Relaxed structures from a DFT study of gaseous ClF2; name: chlorine difluoride

They can include metastable forms and fragments. An ion may have rearranged or come apart. Learned potentials proposed many of the starting structures.

The neutral form of ClF2 (1 Cl and 2 F atoms, doublet), relaxed in ωB97X-D3(BJ):
3
pbc="F F F"
Cl 0.184 -0.097 0.159
F -0.992 0.497 1.236
F 0.808 -0.4 -1.395

The cation of ClF2 (1 Cl and 2 F atoms, charge +1, singlet), relaxed in ωB97X-D3(BJ):
3
pbc="F F F"
Cl 0.477 -0.187 0.39
F -0.898 0.396 0.757
F 0.42 -0.209 -1.147

The anion of ClF2 (1 Cl and 2 F atoms, charge -1, singlet), relaxed in ωB97X-D3(BJ):
3
pbc="F F F"
Cl 0 0 0
F -0.412 1.442 1.088
F 0.412 -1.442 -1.088
